Relaxed structures: MgHg4Se4Te

Biaxial strain was applied to MgHg4Se4Te in the (001) plane. Positive strain is tensile. Indices refer to the conventional cell of the ordered crystal (I-4m2). The atoms and the rest of the lattice relaxed, so that the only stress is the imposed one.

MgHg4Se4Te (I-4m2), relaxed in vdW-DF2 (VASP):
{"group": "I-4m2", "cell": {"a": 4.594, "c": 32.289}, "sites": [["Hg", "4e", 0, 0, 0.1928], ["Hg", "4e", 0, 0, 0.4081], ["Mg", "2a", 0, 0, 0], ["Se", "4f", 0, 0.5, 0.0412], ["Se", "4f", 0, 0.5, 0.6423], ["Te", "2c", 0, 0.5, 0.25]]}

MgHg4Se4Te (I-4m2), relaxed in r2SCAN+D3(BJ) (our DFT code):
{"group": "I-4m2", "cell": {"a": 4.401, "c": 30.44}, "sites": [["Hg", "4e", 0, 0, 0.1933], ["Hg", "4e", 0, 0, 0.4064], ["Mg", "2a", 0, 0, 0], ["Se", "4f", 0, 0.5, 0.0438], ["Se", "4f", 0, 0.5, 0.6433], ["Te", "2c", 0, 0.5, 0.25]]}

MgHg4Se4Te (I-4m2), relaxed in HISS+SOC (our DFT code):
{"group": "I-4m2", "cell": {"a": 4.37, "c": 30.48}, "sites": [["Hg", "4e", 0, 0, 0.1939], ["Hg", "4e", 0, 0, 0.4053], ["Mg", "2a", 0, 0, 0], ["Se", "4f", 0, 0.5, 0.0452], ["Se", "4f", 0, 0.5, 0.6441], ["Te", "2c", 0, 0.5, 0.25]]}

MgHg4Se4Te (I-4m2), relaxed in WC (SIESTA):
{"group": "I-4m2", "cell": {"a": 4.452, "c": 30.528}, "sites": [["Hg", "4e", 0, 0, 0.1932], ["Hg", "4e", 0, 0, 0.4065], ["Mg", "2a", 0, 0, 0], ["Se", "4f", 0, 0.5, 0.0443], ["Se", "4f", 0, 0.5, 0.6433], ["Te", "2c", 0, 0.5, 0.25]]}

MgHg4Se4Te (I-4m2), +1.2% biaxial strain in the (001) plane, relaxed in r2SCAN (our DFT code):
{"group": "I-4m2", "cell": {"a": 4.476, "c": 30.098}, "sites": [["Hg", "4e", 0, 0, 0.1932], ["Hg", "4e", 0, 0, 0.4066], ["Mg", "2a", 0, 0, 0], ["Se", "4f", 0, 0.5, 0.0437], ["Se", "4f", 0, 0.5, 0.6432], ["Te", "2c", 0, 0.5, 0.25]]}

MgHg4Se4Te (I-4m2), +1.2% biaxial strain in the (001) plane, relaxed in PBEsol (our DFT code):
{"group": "I-4m2", "cell": {"a": 4.45, "c": 29.795}, "sites": [["Hg", "4e", 0, 0, 0.1934], ["Hg", "4e", 0, 0, 0.4061], ["Mg", "2a", 0, 0, 0], ["Se", "4f", 0, 0.5, 0.0445], ["Se", "4f", 0, 0.5, 0.6435], ["Te", "2c", 0, 0.5, 0.25]]}

MgHg4Se4Te (I-4m2), +1.2% biaxial strain in the (001) plane, relaxed in HISS+SOC (our DFT code):
{"group": "I-4m2", "cell": {"a": 4.423, "c": 29.942}, "sites": [["Hg", "4e", 0, 0, 0.1938], ["Hg", "4e", 0, 0, 0.4056], ["Mg", "2a", 0, 0, 0], ["Se", "4f", 0, 0.5, 0.045], ["Se", "4f", 0, 0.5, 0.6439], ["Te", "2c", 0, 0.5, 0.25]]}

MgHg4Se4Te (I-4m2), +2.4% biaxial strain in the (001) plane, relaxed in r2SCAN (our DFT code):
{"group": "I-4m2", "cell": {"a": 4.529, "c": 29.511}, "sites": [["Hg", "4e", 0, 0, 0.193], ["Hg", "4e", 0, 0, 0.4069], ["Mg", "2a", 0, 0, 0], ["Se", "4f", 0, 0.5, 0.0435], ["Se", "4f", 0, 0.5, 0.6429], ["Te", "2c", 0, 0.5, 0.25]]}

MgHg4Se4Te (I-4m2), +2.4% biaxial strain in the (001) plane, relaxed in PBEsol (our DFT code):
{"group": "I-4m2", "cell": {"a": 4.503, "c": 29.21}, "sites": [["Hg", "4e", 0, 0, 0.1932], ["Hg", "4e", 0, 0, 0.4064], ["Mg", "2a", 0, 0, 0], ["Se", "4f", 0, 0.5, 0.0442], ["Se", "4f", 0, 0.5, 0.6433], ["Te", "2c", 0, 0.5, 0.25]]}

MgHg4Se4Te (I-4m2), +2.4% biaxial strain in the (001) plane, relaxed in HISS+SOC (our DFT code):
{"group": "I-4m2", "cell": {"a": 4.475, "c": 29.401}, "sites": [["Hg", "4e", 0, 0, 0.1936], ["Hg", "4e", 0, 0, 0.4059], ["Mg", "2a", 0, 0, 0], ["Se", "4f", 0, 0.5, 0.0448], ["Se", "4f", 0, 0.5, 0.6437], ["Te", "2c", 0, 0.5, 0.25]]}

MgHg4Se4Te (I-4m2), +3.6% biaxial strain in the (001) plane, relaxed in r2SCAN (our DFT code):
{"group": "I-4m2", "cell": {"a": 4.582, "c": 28.899}, "sites": [["Hg", "4e", 0, 0, 0.1928], ["Hg", "4e", 0, 0, 0.4072], ["Mg", "2a", 0, 0, 0], ["Se", "4f", 0, 0.5, 0.0432], ["Se", "4f", 0, 0.5, 0.6426], ["Te", "2c", 0, 0.5, 0.25]]}

MgHg4Se4Te (I-4m2), +3.6% biaxial strain in the (001) plane, relaxed in PBEsol (our DFT code):
{"group": "I-4m2", "cell": {"a": 4.555, "c": 28.597}, "sites": [["Hg", "4e", 0, 0, 0.193], ["Hg", "4e", 0, 0, 0.4068], ["Mg", "2a", 0, 0, 0], ["Se", "4f", 0, 0.5, 0.0439], ["Se", "4f", 0, 0.5, 0.6429], ["Te", "2c", 0, 0.5, 0.25]]}

MgHg4Se4Te (I-4m2), +3.6% biaxial strain in the (001) plane, relaxed in vdW-DF2 (VASP):
{"group": "I-4m2", "cell": {"a": 4.759, "c": 30.524}, "sites": [["Hg", "4e", 0, 0, 0.1925], ["Hg", "4e", 0, 0, 0.4088], ["Mg", "2a", 0, 0, 0], ["Se", "4f", 0, 0.5, 0.0404], ["Se", "4f", 0, 0.5, 0.6417], ["Te", "2c", 0, 0.5, 0.25]]}

MgHg4Se4Te (I-4m2), +3.6% biaxial strain in the (001) plane, relaxed in r2SCAN+D3(BJ) (our DFT code):
{"group": "I-4m2", "cell": {"a": 4.559, "c": 28.61}, "sites": [["Hg", "4e", 0, 0, 0.1927], ["Hg", "4e", 0, 0, 0.4074], ["Mg", "2a", 0, 0, 0], ["Se", "4f", 0, 0.5, 0.0429], ["Se", "4f", 0, 0.5, 0.6424], ["Te", "2c", 0, 0.5, 0.25]]}

MgHg4Se4Te (I-4m2), +3.6% biaxial strain in the (001) plane, relaxed in HISS+SOC (our DFT code):
{"group": "I-4m2", "cell": {"a": 4.528, "c": 28.865}, "sites": [["Hg", "4e", 0, 0, 0.1934], ["Hg", "4e", 0, 0, 0.4062], ["Mg", "2a", 0, 0, 0], ["Se", "4f", 0, 0.5, 0.0445], ["Se", "4f", 0, 0.5, 0.6434], ["Te", "2c", 0, 0.5, 0.25]]}

MgHg4Se4Te (I-4m2), +3.6% biaxial strain in the (001) plane, relaxed in WC (SIESTA):
{"group": "I-4m2", "cell": {"a": 4.612, "c": 28.633}, "sites": [["Hg", "4e", 0, 0, 0.1925], ["Hg", "4e", 0, 0, 0.4076], ["Mg", "2a", 0, 0, 0], ["Se", "4f", 0, 0.5, 0.0434], ["Se", "4f", 0, 0.5, 0.6423], ["Te", "2c", 0, 0.5, 0.25]]}

MgHg4Se4Te (I-4m2), +3.6% biaxial strain in the (001) plane, other dimensions held, relaxed in r2SCAN (our DFT code):
{"group": "I-4m2", "cell": {"a": 4.582, "c": 30.669}, "sites": [["Hg", "4e", 0, 0, 0.1934], ["Hg", "4e", 0, 0, 0.4062], ["Mg", "2a", 0, 0, 0], ["Se", "4f", 0, 0.5, 0.0442], ["Se", "4f", 0, 0.5, 0.6434], ["Te", "2c", 0, 0.5, 0.25]]}

MgHg4Se4Te (I-4m2), +3.6% biaxial strain in the (001) plane, other dimensions held, relaxed in PBEsol (our DFT code):
{"group": "I-4m2", "cell": {"a": 4.555, "c": 30.366}, "sites": [["Hg", "4e", 0, 0, 0.1937], ["Hg", "4e", 0, 0, 0.4056], ["Mg", "2a", 0, 0, 0], ["Se", "4f", 0, 0.5, 0.0451], ["Se", "4f", 0, 0.5, 0.6439], ["Te", "2c", 0, 0.5, 0.25]]}

MgHg4Se4Te (I-4m2), +3.6% biaxial strain in the (001) plane, other dimensions held, relaxed in HISS+SOC (our DFT code):
{"group": "I-4m2", "cell": {"a": 4.528, "c": 30.471}, "sites": [["Hg", "4e", 0, 0, 0.1941], ["Hg", "4e", 0, 0, 0.4051], ["Mg", "2a", 0, 0, 0], ["Se", "4f", 0, 0.5, 0.0456], ["Se", "4f", 0, 0.5, 0.6442], ["Te", "2c", 0, 0.5, 0.25]]}
